Relaxed structures from a DFT study of Fe in place of Ti paired with a vacancy of O at the head-to-tail 90° domain wall on (101) in tetragonal PbTiO3

They can include metastable forms and reference structures, such as a clean host or a free molecule. Learned potentials proposed many of the starting structures, and made any amorphous part.

The defect with the wall at one place (FeO155Pb52Ti51, charge +1, net moment 5 μB), relaxed in r2SCAN+rVV10 with forces of up to 0.11 eV/Å left:
259
Lattice="5.7218 7.7498 0 -5.7218 7.7498 0 2.6089 -0.0001 37.0891" pbc="T T T"
O 1.327 1.938 0.404
O 1.326 5.813 0.403
O 1.327 9.688 0.404
O 1.327 13.563 0.404
O -1.525 5.813 0.463
O 4.197 5.813 0.463
O -1.524 9.688 0.463
O 4.197 9.688 0.463
O -0.076 3.876 1.829
O -0.076 7.751 1.829
O 5.646 7.751 1.83
O -0.076 11.626 1.83
Ti -0.263 1.939 2.091
Ti -0.263 5.813 2.091
Ti -0.263 9.688 2.091
Ti -0.263 13.563 2.092
Pb 2.503 3.876 2.222
Pb -3.219 7.751 2.222
Pb 2.503 7.751 2.222
Pb 2.503 11.626 2.222
O 1.273 1.938 3.267
O -1.586 5.813 3.282
O 1.274 5.813 3.267
O 4.135 5.813 3.281
O -1.587 9.688 3.281
O 1.273 9.688 3.267
O 4.135 9.689 3.281
O 1.273 13.563 3.268
O 2.589 3.876 4.685
O -3.133 7.751 4.686
O 2.589 7.751 4.685
O 2.588 11.626 4.686
Ti -3.385 5.813 4.954
Ti 2.337 5.813 4.952
Ti -3.385 9.688 4.953
Ti 2.337 9.688 4.953
Pb -0.64 3.876 5.063
Pb -0.64 7.75 5.063
Pb 5.082 7.751 5.062
Pb -0.639 11.625 5.062
O 1.029 1.939 6.133
O -1.826 5.813 6.129
O 1.029 5.813 6.133
O 3.896 5.813 6.127
O -1.825 9.688 6.127
O 1.029 9.688 6.133
O 3.896 9.689 6.127
O 1.028 13.563 6.133
O -0.521 3.876 7.554
O -0.521 7.75 7.554
O 5.201 7.751 7.553
O -0.521 11.625 7.553
Ti -0.785 1.939 7.809
Ti -0.785 5.813 7.811
Ti -0.785 9.688 7.809
Ti -0.783 13.563 7.808
Pb 1.958 3.877 7.923
Pb 1.958 7.749 7.923
Pb -3.763 7.752 7.924
Pb 1.958 11.624 7.924
O 0.786 1.939 8.984
O -2.086 5.813 9
O 0.787 5.813 8.984
O 3.638 5.813 8.996
O -2.087 9.689 8.996
O 0.786 9.688 8.984
O 3.635 9.688 8.996
O 0.788 13.563 8.982
O 2.086 3.876 10.413
O 2.086 7.75 10.413
O -3.637 7.751 10.415
O 2.085 11.625 10.415
Ti 1.82 1.94 10.664
Ti 1.822 5.813 10.667
Ti 1.82 9.686 10.664
Ti 1.824 13.563 10.663
Pb -1.161 3.879 10.778
Pb -1.161 7.747 10.778
Pb 4.561 7.749 10.771
Pb -1.161 11.627 10.771
O 3.392 5.813 11.846
O -2.331 9.689 11.845
O 3.391 9.687 11.845
O 0.516 13.563 11.846
O 0.516 1.941 11.851
O -2.332 5.813 11.852
O 0.516 5.813 11.851
O 0.516 9.686 11.851
O -1.032 3.876 13.276
O 4.7 7.75 13.269
O -1.031 7.75 13.276
O -1.022 11.626 13.269
Ti -1.287 5.813 13.536
Ti 4.447 5.813 13.519
Ti -1.286 9.689 13.514
Ti 4.436 9.687 13.514
Pb 1.445 3.885 13.627
Pb 1.445 7.741 13.627
Pb -4.267 7.754 13.602
Pb 1.455 11.621 13.602
O 0.287 1.931 14.697
O -2.6 5.813 14.726
O 0.288 5.813 14.693
O 3.143 5.813 14.718
O -2.586 9.706 14.713
O 0.287 9.695 14.697
O 3.136 9.67 14.712
O 0.307 13.563 14.678
O 1.594 3.864 16.122
O -4.106 7.745 16.097
O 1.594 7.762 16.122
O 1.616 11.631 16.097
Ti 1.442 13.563 16.323
Ti 1.366 1.914 16.359
Ti 1.387 5.813 16.394
Pb 4.065 7.781 16.433
Ti 1.366 9.712 16.359
Pb -1.657 11.595 16.432
Pb -1.582 3.867 16.482
Pb -1.582 7.759 16.482
O -2.781 5.813 17.547
O -2.795 9.666 17.541
O 2.926 9.71 17.541
O 0.08 13.563 17.523
O 0.047 1.92 17.562
O 0.04 5.813 17.558
O 2.908 5.813 17.552
O 0.047 9.706 17.562
O -1.408 3.887 18.941
Fe 4.471 5.813 18.912
O -1.408 7.738 18.941
O 4.194 3.876 18.998
O 4.194 7.749 18.998
Pb 1.125 3.798 19.243
Ti -1.531 5.813 19.209
Pb 1.125 7.828 19.243
Ti 4.141 9.624 19.205
Ti -1.581 9.752 19.205
Pb 7.018 7.763 19.355
Pb 1.297 11.612 19.355
O -0.072 9.675 20.346
O 5.65 9.701 20.346
O 2.754 1.88 20.397
O 0.026 5.812 20.352
O 5.653 5.813 20.404
O 2.754 9.745 20.397
O 2.801 13.563 20.405
O 1.369 3.907 21.692
O 1.368 7.718 21.691
O 7.043 7.76 21.784
O 1.321 11.615 21.784
Ti 1.439 1.977 22.025
Ti 1.439 9.649 22.025
Ti 1.453 13.563 22.037
Pb 4.404 3.938 22.141
Ti 1.243 5.813 22.089
Pb 4.404 7.688 22.141
Pb -1.455 7.841 22.172
Pb 4.267 11.535 22.172
O 2.823 5.813 22.991
O 2.795 1.934 23.2
O 5.662 5.813 23.221
O -0.073 9.647 23.194
O 2.795 9.691 23.2
O 5.649 9.728 23.194
O 2.795 13.563 23.222
O -0.086 5.813 23.279
O 4.312 3.879 24.592
O 4.312 7.746 24.592
O -1.445 7.752 24.623
O 4.276 11.623 24.623
Ti -1.231 5.813 24.943
Ti 4.555 5.813 24.903
Ti -1.184 9.692 24.892
Ti 4.538 9.684 24.892
Pb 1.798 3.868 25.029
Pb -3.944 7.764 25.028
Pb 1.798 7.758 25.029
Pb 1.778 11.612 25.028
O 2.968 5.813 26.021
O 2.981 1.955 26.055
O 0.096 5.813 26.098
O 5.842 5.813 26.09
O 0.128 9.686 26.063
O 2.98 9.671 26.055
O 5.85 9.689 26.063
O 2.958 13.563 26.077
O 1.679 3.878 27.473
O 1.679 7.748 27.473
O 7.407 7.755 27.49
O 1.685 11.621 27.49
Ti 1.927 1.937 27.77
Ti 1.918 5.813 27.76
Ti 1.927 9.689 27.77
Ti 1.919 13.563 27.785
Pb -0.82 3.875 27.901
Pb -0.82 7.751 27.901
Pb 4.897 7.754 27.907
Pb -0.825 11.621 27.907
O 3.244 1.945 28.935
O 0.377 5.813 28.936
O 3.243 5.813 28.915
O 6.091 5.813 28.939
O 0.373 9.682 28.932
O 3.243 9.681 28.935
O 6.095 9.693 28.932
O 3.242 13.563 28.943
O 4.798 3.876 30.357
O -0.925 7.75 30.361
O 4.798 7.75 30.357
O 4.796 11.625 30.361
Ti -0.677 5.813 30.641
Ti 5.046 5.813 30.644
Ti -0.676 9.687 30.64
Ti 5.046 9.689 30.64
Pb 2.299 3.875 30.764
Pb -3.42 7.751 30.767
Pb 2.299 7.751 30.764
Pb 2.301 11.625 30.767
O 3.486 1.94 31.801
O 0.638 5.813 31.809
O 3.483 5.813 31.797
O 6.361 5.813 31.811
O 0.64 9.687 31.807
O 3.486 9.686 31.801
O 6.362 9.689 31.807
O 3.485 13.563 31.803
O 2.187 3.876 33.225
O 2.187 7.75 33.225
O 7.909 7.751 33.228
O 2.188 11.625 33.228
Ti 2.424 1.939 33.504
Ti 2.423 5.813 33.504
Ti 2.424 9.688 33.504
Ti 2.424 13.563 33.505
Pb -0.314 3.876 33.62
Pb -0.314 7.75 33.62
Pb 5.408 7.751 33.622
Pb -0.314 11.625 33.622
O 3.745 1.939 34.678
O 0.869 5.813 34.664
O 3.745 5.813 34.676
O 6.59 5.813 34.665
O 0.868 9.687 34.664
O 3.745 9.687 34.678
O 6.59 9.689 34.664
O 3.745 13.563 34.679
O 5.27 3.876 36.075
O -0.452 7.751 36.076
O 5.27 7.751 36.075
O 5.27 11.626 36.076
Ti -0.277 5.813 36.362
Ti 5.446 5.813 36.362
Ti -0.277 9.688 36.362
Ti 5.445 9.688 36.362
Pb 2.699 3.876 36.45
Pb -3.023 7.751 36.45
Pb 2.699 7.751 36.45
Pb 2.699 11.625 36.45

The defect with the wall at one place (FeO155Pb52Ti51, charge +1, net moment 5 μB), relaxed in r2SCAN+rVV10 with forces of up to 0.12 eV/Å left:
259
Lattice="5.7218 7.7498 0 -5.7218 7.7498 0 2.3966 -0.0001 37.0891" pbc="T T T"
O 1.123 1.939 0.403
O 1.123 5.813 0.402
O 1.123 9.688 0.403
O 1.123 13.563 0.404
O -1.728 5.813 0.462
O 3.994 5.813 0.462
O -1.727 9.688 0.461
O 3.994 9.688 0.461
O -0.278 3.876 1.828
O -0.278 7.751 1.828
O 5.444 7.751 1.828
O -0.278 11.626 1.828
Ti -0.465 1.938 2.089
Ti -0.465 5.813 2.089
Ti -0.465 9.688 2.089
Ti -0.465 13.563 2.089
Pb 2.3 3.876 2.219
Pb -3.422 7.75 2.219
Pb 2.3 7.751 2.219
Pb 2.3 11.626 2.219
O 1.072 1.938 3.265
O -1.788 5.813 3.28
O 1.072 5.813 3.265
O 3.934 5.813 3.28
O -1.788 9.688 3.279
O 1.072 9.688 3.265
O 3.934 9.689 3.28
O 1.072 13.563 3.265
O 2.389 3.876 4.683
O -3.333 7.751 4.683
O 2.389 7.751 4.683
O 2.389 11.626 4.683
Ti 2.138 5.813 4.949
Ti -3.584 9.688 4.949
Ti 2.138 9.688 4.949
Ti -3.585 5.813 4.95
Pb -0.839 3.876 5.059
Pb -0.839 7.75 5.059
Pb 4.883 7.751 5.059
Pb -0.839 11.625 5.058
O 0.83 1.939 6.13
O -2.025 5.813 6.126
O 0.83 5.813 6.13
O 3.697 5.813 6.124
O -2.024 9.688 6.124
O 0.83 9.688 6.13
O 3.697 9.688 6.124
O 0.829 13.563 6.131
O -0.719 3.876 7.55
O -0.719 7.75 7.55
O 5.004 7.751 7.55
O -0.718 11.625 7.55
Ti -0.982 5.813 7.806
Ti 4.742 5.813 7.804
Ti -0.982 9.688 7.804
Ti 4.74 9.689 7.804
Pb 1.761 3.876 7.917
Pb -3.96 7.751 7.919
Pb 1.761 7.75 7.917
Pb 1.761 11.625 7.919
O 0.59 1.938 8.98
O -2.282 5.813 8.996
O 0.59 5.813 8.979
O 3.44 5.813 8.993
O -2.283 9.688 8.993
O 0.59 9.688 8.98
O 3.439 9.688 8.993
O 0.591 13.563 8.979
O 1.89 3.876 10.408
O -3.833 7.751 10.411
O 1.89 7.75 10.408
O 1.889 11.625 10.411
Ti 1.623 1.94 10.658
Ti 1.626 5.813 10.659
Ti 1.623 9.686 10.658
Ti 1.627 13.563 10.66
Pb -1.357 3.88 10.773
Pb -1.357 7.746 10.773
Pb 4.365 7.75 10.766
Pb -1.356 11.626 10.766
O 0.32 1.94 11.847
O -2.528 5.813 11.847
O 0.321 5.813 11.845
O 3.196 5.813 11.841
O -2.527 9.689 11.84
O 0.32 9.687 11.847
O 3.195 9.687 11.84
O 0.321 13.563 11.845
O -1.227 3.876 13.271
O 4.505 7.749 13.265
O -1.227 7.75 13.271
O -1.217 11.626 13.265
Ti -1.487 5.813 13.531
Ti 4.245 5.813 13.512
Ti -1.484 9.688 13.508
Ti 4.238 9.688 13.508
Pb 1.247 3.886 13.621
Pb 1.247 7.74 13.621
Pb -4.465 7.755 13.602
Pb 1.256 11.62 13.602
O 0.09 1.93 14.691
O -2.796 5.813 14.723
O 0.091 5.813 14.686
O 2.945 5.813 14.71
O -2.781 9.701 14.709
O 0.089 9.696 14.691
O 2.941 9.674 14.709
O 0.107 13.563 14.681
O 1.393 3.865 16.115
O -4.314 7.742 16.101
O 1.393 7.761 16.115
O 1.408 11.633 16.101
Ti 1.205 13.563 16.325
Ti 1.147 1.919 16.356
Pb 3.847 3.835 16.432
Ti 1.17 5.813 16.389
Pb 3.847 7.79 16.433
Ti 1.147 9.707 16.356
Pb -1.809 7.755 16.482
Pb 3.913 11.621 16.481
O -2.998 5.813 17.55
O -0.17 5.813 17.549
O -3.007 9.667 17.543
O 2.715 9.708 17.543
O -0.147 13.562 17.528
O -0.162 1.931 17.554
O 2.697 5.813 17.551
O -0.162 9.695 17.554
Fe 4.206 5.812 18.901
O -1.643 3.885 18.952
O 3.988 3.87 18.996
O -1.643 7.741 18.952
O 3.99 7.755 18.996
Ti -1.845 5.813 19.209
Ti 3.847 9.638 19.216
Ti -1.875 9.738 19.216
Pb 0.826 3.818 19.261
Pb 0.826 7.807 19.261
Pb 6.675 7.785 19.363
Pb 0.954 11.591 19.364
O 2.497 1.895 20.408
O -0.249 5.813 20.367
O 5.405 5.812 20.402
O -0.321 9.671 20.357
O 2.497 9.731 20.409
O 5.401 9.705 20.356
O 2.538 13.563 20.41
O 1.063 3.908 21.718
O 1.063 7.718 21.718
O 6.745 7.766 21.79
O 1.024 11.61 21.79
Ti 1.018 1.981 22.04
Ti 1.018 9.644 22.04
Ti 1.013 13.563 22.042
Ti 0.858 5.813 22.096
Pb 3.912 3.903 22.17
Pb 3.912 7.722 22.17
Pb -1.946 7.801 22.168
Pb 3.776 11.574 22.168
O 2.471 5.813 23.004
O 2.433 1.945 23.199
O 5.291 5.813 23.232
O -0.44 9.657 23.211
O 2.434 9.68 23.199
O 5.281 9.719 23.211
O 2.429 13.563 23.207
O -0.462 5.813 23.291
O 3.903 3.88 24.589
O 3.903 7.746 24.589
O -1.852 7.753 24.628
O 3.87 11.623 24.628
Ti -1.637 5.813 24.937
Ti 4.138 5.813 24.9
Ti -1.597 9.683 24.892
Ti 4.124 9.693 24.891
Pb 1.383 3.863 25.035
Pb 1.384 7.762 25.035
Pb 7.089 7.76 25.027
Pb 1.367 11.615 25.027
O 2.558 5.813 26.024
O 2.568 1.956 26.056
O -0.318 5.812 26.103
O 5.425 5.813 26.09
O -0.288 9.684 26.068
O 2.568 9.669 26.056
O 5.433 9.691 26.068
O 2.543 13.563 26.072
O 1.263 3.878 27.475
O 1.263 7.748 27.475
O 6.99 7.755 27.488
O 1.268 11.621 27.488
Ti 1.512 1.936 27.771
Ti 1.504 5.813 27.761
Ti 1.511 9.69 27.771
Ti 1.504 13.563 27.781
Pb 4.483 3.871 27.904
Pb -1.234 7.75 27.901
Pb 4.483 7.755 27.904
Pb 4.488 11.626 27.901
O 2.827 1.943 28.937
O -0.039 5.813 28.938
O 2.827 5.813 28.918
O 5.676 5.813 28.937
O -0.043 9.684 28.933
O 2.827 9.683 28.936
O 5.679 9.692 28.933
O 2.826 13.563 28.941
O 4.381 3.876 30.357
O -1.342 7.75 30.362
O 4.381 7.75 30.357
O 4.379 11.626 30.362
Ti -1.093 5.813 30.641
Ti 4.628 5.813 30.642
Ti -1.093 9.687 30.64
Ti 4.629 9.689 30.64
Pb 1.882 3.876 30.763
Pb 1.883 7.751 30.763
Pb 7.606 7.751 30.766
Pb 1.885 11.625 30.766
O 3.068 1.94 31.8
O 0.221 5.813 31.81
O 3.066 5.813 31.797
O 5.943 5.813 31.81
O 0.222 9.688 31.808
O 3.068 9.687 31.8
O 5.944 9.688 31.808
O 3.067 13.563 31.802
O 1.77 3.876 33.225
O 1.769 7.75 33.225
O 7.492 7.751 33.227
O 1.77 11.625 33.227
Ti 2.007 1.939 33.504
Ti 2.006 5.813 33.503
Ti 2.007 9.688 33.504
Ti 2.008 13.563 33.504
Pb 4.991 3.875 33.62
Pb -0.731 7.751 33.619
Pb 4.991 7.751 33.62
Pb 4.991 11.626 33.619
O 3.328 1.939 34.678
O 0.452 5.813 34.664
O 3.328 5.813 34.676
O 6.174 5.813 34.664
O 0.452 9.688 34.663
O 3.328 9.688 34.678
O 6.173 9.689 34.663
O 3.329 13.563 34.678
O 4.854 3.876 36.075
O -0.868 7.751 36.075
O 4.854 7.751 36.075
O 4.854 11.626 36.075
Pb 2.283 3.876 36.448
Ti -0.693 5.813 36.361
Ti 5.03 5.813 36.361
Pb 2.283 7.75 36.448
Pb 8.005 7.751 36.448
Ti -0.692 9.688 36.361
Ti 5.029 9.688 36.361
Pb 2.283 11.625 36.449

The defect with the wall at one place (FeO155Pb52Ti51, charge +1, net moment 5 μB), relaxed in r2SCAN+rVV10:
259
Lattice="5.7218 7.7498 0 -5.7218 7.7498 0 2.1353 -0.0001 37.0891" pbc="T T T"
O 1.116 1.939 0.403
O 1.116 5.814 0.402
O 1.116 9.688 0.403
O 1.116 13.563 0.403
O -1.736 5.814 0.461
O 3.986 5.814 0.461
O -1.735 9.688 0.461
O 3.986 9.688 0.461
O -0.286 3.876 1.827
O -0.286 7.751 1.827
O 5.436 7.751 1.827
O -0.286 11.626 1.827
Ti -0.473 1.938 2.085
Ti -0.474 5.813 2.086
Ti -0.473 9.688 2.085
Ti -0.473 13.563 2.086
Pb 2.291 3.876 2.213
Pb -3.431 7.75 2.214
Pb 2.291 7.751 2.213
Pb 2.291 11.626 2.214
O 1.064 1.938 3.263
O -1.796 5.813 3.278
O 1.065 5.813 3.263
O 3.926 5.813 3.278
O -1.796 9.688 3.277
O 1.064 9.688 3.263
O 3.926 9.688 3.277
O 1.064 13.563 3.263
O 2.382 3.876 4.681
O -3.34 7.75 4.681
O 2.382 7.751 4.681
O 2.382 11.626 4.681
Ti -3.592 5.813 4.945
Ti 2.13 5.813 4.944
Ti -3.592 9.688 4.944
Ti 2.129 9.688 4.944
Pb -0.848 3.876 5.051
Pb -0.848 7.75 5.051
Pb 4.874 7.751 5.051
Pb -0.847 11.625 5.051
O 0.823 1.938 6.127
O -2.032 5.813 6.121
O 0.823 5.813 6.127
O 3.69 5.813 6.121
O -2.031 9.688 6.12
O 0.823 9.688 6.127
O 3.69 9.688 6.12
O 0.822 13.563 6.127
O -0.724 3.876 7.546
O -0.724 7.75 7.546
O 4.998 7.751 7.546
O -0.723 11.625 7.546
Ti -0.987 5.813 7.798
Ti 4.735 5.813 7.797
Ti -0.988 9.688 7.797
Ti 4.734 9.688 7.797
Pb 1.755 3.875 7.909
Pb -3.967 7.75 7.911
Pb 1.755 7.75 7.909
Pb 1.755 11.625 7.911
O 0.585 1.938 8.975
O -2.286 5.813 8.99
O 0.585 5.813 8.974
O 3.435 5.813 8.988
O -2.288 9.688 8.987
O 0.585 9.688 8.975
O 3.434 9.688 8.987
O 0.586 13.563 8.975
O 1.889 3.875 10.402
O -3.834 7.751 10.405
O 1.888 7.75 10.402
O 1.888 11.625 10.405
Ti 1.622 1.939 10.65
Ti 1.624 5.813 10.65
Ti 1.621 9.686 10.65
Ti 1.625 13.563 10.652
Pb -1.358 3.88 10.761
Pb -1.358 7.745 10.761
Pb 4.364 7.75 10.756
Pb -1.358 11.626 10.756
O 0.32 1.938 11.841
O -2.527 5.813 11.838
O 0.321 5.812 11.838
O 3.196 5.813 11.833
O -2.526 9.688 11.831
O 0.32 9.687 11.841
O 3.195 9.687 11.832
O 0.322 13.563 11.841
O -1.223 3.875 13.262
O -1.222 7.75 13.261
O 4.508 7.749 13.258
O -1.214 11.626 13.257
Ti -1.485 5.812 13.517
Ti 4.245 5.812 13.499
Ti -1.482 9.687 13.495
Ti 4.24 9.688 13.495
Pb 1.25 3.885 13.609
Pb 1.25 7.739 13.609
Pb -4.463 7.754 13.594
Pb 1.259 11.62 13.594
O 0.092 1.93 14.683
O -2.792 5.813 14.711
O 0.095 5.812 14.677
O 2.949 5.812 14.699
O -2.777 9.698 14.698
O 0.092 9.695 14.683
O 2.945 9.677 14.698
O 0.107 13.562 14.678
O 1.404 3.865 16.103
O -4.312 7.741 16.098
O 1.403 7.76 16.103
O 1.41 11.634 16.097
Ti 1.144 1.922 16.345
Ti 1.144 9.702 16.345
Ti 1.187 13.562 16.32
Ti 1.166 5.812 16.374
Pb 3.847 7.795 16.418
Pb -1.875 11.578 16.417
Pb -1.816 3.875 16.468
Pb -1.816 7.749 16.468
O -2.998 5.812 17.534
O -0.163 5.812 17.538
O 2.701 5.813 17.54
O -3 9.67 17.528
O -0.149 9.685 17.55
O 2.721 9.705 17.529
O -0.152 13.561 17.533
O -0.149 1.94 17.55
O -1.652 3.88 18.947
Fe 4.159 5.811 18.882
O -1.651 7.744 18.947
O 4.006 7.759 18.984
O -1.717 11.615 18.984
Ti -1.902 5.812 19.196
Ti 3.791 9.648 19.205
Ti -1.931 9.725 19.204
Pb 0.769 3.828 19.279
Pb 0.769 7.797 19.279
Pb 6.587 7.791 19.368
Pb 0.867 11.582 19.368
O 2.47 1.908 20.391
O -0.295 5.812 20.373
O 5.371 5.812 20.401
O -0.349 9.667 20.368
O 2.469 9.716 20.391
O 5.373 9.708 20.369
O 2.511 13.562 20.392
O 0.973 3.908 21.753
O 0.972 7.717 21.753
O 6.666 7.768 21.805
O 0.944 11.607 21.805
Ti 0.775 1.972 22.069
Ti 0.67 5.813 22.121
Ti 0.775 9.653 22.069
Ti 0.75 13.563 22.067
Pb 3.559 3.853 22.191
Pb -2.246 7.755 22.162
Pb 3.559 7.773 22.191
Pb 3.476 11.62 22.162
O 2.301 5.813 23.064
O 2.283 1.962 23.197
O -0.6 9.67 23.249
O 2.283 9.663 23.197
O 5.122 9.705 23.249
O 2.264 13.562 23.205
O -0.638 5.813 23.314
O 5.12 5.813 23.267
O 3.674 3.879 24.602
O 3.674 7.748 24.602
O -2.076 7.755 24.645
O 3.646 11.622 24.645
Ti -1.887 5.813 24.93
Ti 3.871 5.813 24.899
Ti -1.861 9.677 24.902
Ti 3.861 9.7 24.902
Pb 6.819 7.752 25.039
Pb 1.097 11.625 25.039
Pb 1.109 3.862 25.054
Pb 1.109 7.765 25.055
O 2.31 5.813 26.04
O 2.319 1.956 26.067
O -0.566 5.814 26.111
O 5.171 5.813 26.092
O -0.54 9.685 26.081
O 2.319 9.671 26.067
O 5.182 9.691 26.082
O 2.294 13.563 26.075
O 1.006 3.878 27.485
O 1.006 7.749 27.485
O 6.732 7.754 27.49
O 1.01 11.623 27.491
Ti 1.251 1.936 27.777
Ti 1.246 5.814 27.769
Ti 1.251 9.692 27.778
Ti 1.247 13.564 27.783
Pb 4.224 3.874 27.901
Pb -1.493 7.749 27.899
Pb 4.224 7.754 27.901
Pb 4.229 11.629 27.899
O 2.566 1.942 28.943
O -0.297 5.814 28.944
O 2.568 5.814 28.927
O 5.418 5.814 28.94
O -0.301 9.686 28.939
O 2.566 9.686 28.943
O 5.421 9.691 28.939
O 2.567 13.564 28.945
O 4.118 3.877 30.361
O -1.604 7.751 30.367
O 4.118 7.751 30.361
O 4.118 11.626 30.367
Ti -1.354 5.814 30.643
Ti 4.366 5.814 30.642
Ti -1.355 9.688 30.642
Ti 4.366 9.69 30.642
Pb 1.622 3.876 30.764
Pb 1.622 7.752 30.764
Pb 7.345 7.751 30.767
Pb 1.624 11.626 30.767
O 2.805 1.94 31.804
O -0.041 5.814 31.815
O 2.803 5.814 31.8
O 5.68 5.814 31.812
O -0.041 9.689 31.812
O 2.804 9.687 31.804
O 5.681 9.688 31.812
O 2.804 13.564 31.805
O 1.504 3.876 33.228
O 1.504 7.751 33.228
O 7.226 7.751 33.23
O 1.505 11.626 33.23
Ti 1.742 1.939 33.503
Ti 1.74 5.814 33.502
Ti 1.742 9.688 33.503
Ti 1.742 13.564 33.504
Pb 4.726 3.876 33.617
Pb -0.996 7.751 33.617
Pb 4.726 7.751 33.617
Pb 4.726 11.626 33.617
O 3.061 1.939 34.679
O 0.185 5.814 34.665
O 3.061 5.814 34.677
O 5.907 5.814 34.665
O 0.185 9.688 34.664
O 3.061 9.688 34.68
O 5.906 9.689 34.664
O 3.062 13.564 34.681
O 4.585 3.876 36.075
O -1.137 7.751 36.075
O 4.585 7.751 36.075
O 4.585 11.626 36.075
Pb 2.017 3.876 36.444
Ti -0.961 5.813 36.358
Ti 4.761 5.813 36.358
Pb 2.017 7.75 36.444
Pb 7.738 7.751 36.445
Ti -0.961 9.688 36.358
Ti 4.761 9.688 36.358
Pb 2.017 11.625 36.445
